Relaxed structures from a DFT study of the reaction H2(g) → H* + H* (dissociative adsorption) at two atoms of one trimer (bare As and bare As) on clean GaAs(111)B-2×2

They can include metastable forms and reference structures, such as a clean host or a free molecule. Learned potentials proposed many of the starting structures, and made any amorphous part.

A slab (As48Ga36H20), relaxed in r2SCAN+rVV10 with the first 45 atoms held:
104
Lattice="13.834 0 0 6.917 11.9806 0 0 0 30" pbc="T T F"
H 3.171 0.087 6
H 5.406 1.204 6
H 12.173 2.704 6
H 10.088 4.08 6
H 12.323 5.197 6
H 5.256 6.697 6
H 17.005 8.073 6
H 5.406 9.191 6
H 12.173 10.691 6
As 4.611 0 6.51
As 11.528 3.994 6.51
As 4.611 7.987 6.51
H 11.528 0 7.4
H 1.153 1.997 7.4
H 8.07 1.997 7.4
H 4.611 3.994 7.4
H 8.07 5.99 7.4
H 14.987 5.99 7.4
H 11.528 7.987 7.4
H 8.07 9.984 7.4
H 14.987 9.984 7.4
Ga 4.611 0 8.97
Ga 11.528 0 8.97
Ga 1.153 1.997 8.97
Ga 8.07 1.997 8.97
Ga 4.611 3.994 8.97
Ga 11.528 3.994 8.97
Ga 8.07 5.99 8.97
Ga 14.987 5.99 8.97
Ga 4.611 7.987 8.97
Ga 11.528 7.987 8.97
Ga 8.07 9.984 8.97
Ga 14.987 9.984 8.97
As 0 0 9.785
As 6.917 0 9.785
As 3.458 1.997 9.785
As 10.375 1.997 9.785
As 6.917 3.994 9.785
As 13.834 3.994 9.785
As 3.459 5.99 9.785
As 10.376 5.99 9.785
As 6.917 7.987 9.785
As 13.834 7.987 9.785
As 10.376 9.984 9.785
As 17.293 9.984 9.785
Ga 13.783 0.001 12.199
Ga 3.501 2.019 12.224
Ga 10.417 1.976 12.224
Ga 6.866 3.994 12.199
Ga 3.5 5.97 12.224
Ga 10.417 6.012 12.224
Ga 13.783 7.988 12.199
Ga 10.418 9.964 12.224
Ga 17.334 10.006 12.224
Ga 6.897 0.001 12.27
Ga 13.813 3.995 12.27
Ga 6.896 7.988 12.27
As 2.301 0.001 12.836
As 9.217 3.993 12.835
As 16.133 7.988 12.835
As 9.23 0 13.078
As 5.771 2.007 13.129
As 12.688 1.988 13.128
As 2.313 3.994 13.078
As 5.77 5.982 13.129
As 12.688 6 13.13
As 9.23 7.987 13.076
As 5.771 9.993 13.129
As 12.688 9.976 13.129
Ga 2.308 0.002 15.193
Ga 9.224 3.996 15.191
Ga 16.141 7.99 15.192
Ga 9.404 0.005 15.58
Ga 12.592 1.843 15.611
Ga 5.676 2.156 15.613
Ga 2.488 3.996 15.579
Ga 5.675 5.835 15.612
Ga 12.592 6.15 15.613
Ga 9.405 7.989 15.578
Ga 12.591 9.827 15.613
Ga 19.508 10.143 15.612
As 4.53 0.001 16.187
As 1.197 1.927 16.179
As 8.115 2.072 16.182
As 11.445 3.996 16.185
As 8.114 5.921 16.177
As 15.032 6.064 16.18
As 18.362 7.988 16.187
As 15.032 9.915 16.178
As 8.114 10.057 16.179
As 11.519 0.002 16.765
As 4.601 3.995 16.766
As 11.517 7.988 16.766
As 3.743 0.001 18.503
As 1.594 1.245 18.497
As 8.508 2.758 18.5
As 10.659 3.999 18.502
As 8.51 5.244 18.497
As 15.425 6.749 18.498
As 17.575 7.99 18.504
As 15.426 9.235 18.497
As 8.509 10.74 18.498
H 9.571 3.798 22.097
H 8.922 4.155 22.151

A slab (As48Ga36H20), relaxed in r2SCAN+rVV10 with the first 45 atoms held:
104
Lattice="13.834 0 0 6.917 11.9806 0 0 0 30" pbc="T T F"
H 3.171 0.087 6
H 5.406 1.204 6
H 12.173 2.704 6
H 10.088 4.08 6
H 12.323 5.197 6
H 5.256 6.697 6
H 17.005 8.073 6
H 5.406 9.191 6
H 12.173 10.691 6
As 4.611 0 6.51
As 11.528 3.994 6.51
As 4.611 7.987 6.51
H 11.528 0 7.4
H 1.153 1.997 7.4
H 8.07 1.997 7.4
H 4.611 3.994 7.4
H 8.07 5.99 7.4
H 14.987 5.99 7.4
H 11.528 7.987 7.4
H 8.07 9.984 7.4
H 14.987 9.984 7.4
Ga 4.611 0 8.97
Ga 11.528 0 8.97
Ga 1.153 1.997 8.97
Ga 8.07 1.997 8.97
Ga 4.611 3.994 8.97
Ga 11.528 3.994 8.97
Ga 8.07 5.99 8.97
Ga 14.987 5.99 8.97
Ga 4.611 7.987 8.97
Ga 11.528 7.987 8.97
Ga 8.07 9.984 8.97
Ga 14.987 9.984 8.97
As 0 0 9.785
As 6.917 0 9.785
As 3.458 1.997 9.785
As 10.375 1.997 9.785
As 6.917 3.994 9.785
As 13.834 3.994 9.785
As 3.459 5.99 9.785
As 10.376 5.99 9.785
As 6.917 7.987 9.785
As 13.834 7.987 9.785
As 10.376 9.984 9.785
As 17.293 9.984 9.785
Ga 13.783 0 12.199
Ga 3.501 2.018 12.224
Ga 10.417 1.976 12.224
Ga 6.865 3.994 12.199
Ga 3.5 5.97 12.224
Ga 10.417 6.012 12.224
Ga 13.783 7.988 12.199
Ga 10.417 9.963 12.224
Ga 17.334 10.006 12.224
Ga 6.896 0 12.27
Ga 13.813 3.994 12.27
Ga 6.897 7.987 12.27
As 2.3 0 12.835
As 9.217 3.994 12.835
As 16.134 7.987 12.836
As 9.23 0 13.079
As 5.771 2.005 13.13
As 12.687 1.988 13.128
As 2.313 3.994 13.077
As 5.77 5.982 13.13
As 12.687 5.999 13.13
As 9.23 7.987 13.078
As 5.771 9.992 13.128
As 12.687 9.975 13.13
Ga 2.307 0.001 15.192
Ga 9.223 3.995 15.192
Ga 16.14 7.988 15.193
Ga 9.403 0.001 15.581
Ga 12.592 1.842 15.611
Ga 5.674 2.153 15.613
Ga 2.487 3.994 15.578
Ga 5.673 5.834 15.614
Ga 12.591 6.147 15.613
Ga 9.403 7.988 15.58
Ga 12.59 9.827 15.613
Ga 19.51 10.138 15.611
As 4.527 0 16.189
As 1.197 1.926 16.178
As 8.113 2.069 16.18
As 11.444 3.993 16.188
As 8.113 5.92 16.18
As 15.031 6.062 16.178
As 18.36 7.987 16.189
As 15.029 9.913 16.181
As 8.114 10.057 16.181
As 11.521 -0.001 16.76
As 4.6 3.993 16.765
As 11.518 7.987 16.766
As 3.739 0.001 18.506
As 1.591 1.247 18.498
As 8.504 2.752 18.5
As 10.656 3.992 18.506
As 8.508 5.238 18.499
As 15.425 6.742 18.498
As 17.572 7.99 18.506
As 15.421 9.228 18.5
As 8.504 10.741 18.501
H 17.486 11.94 20.08
H 17.071 11.658 20.628
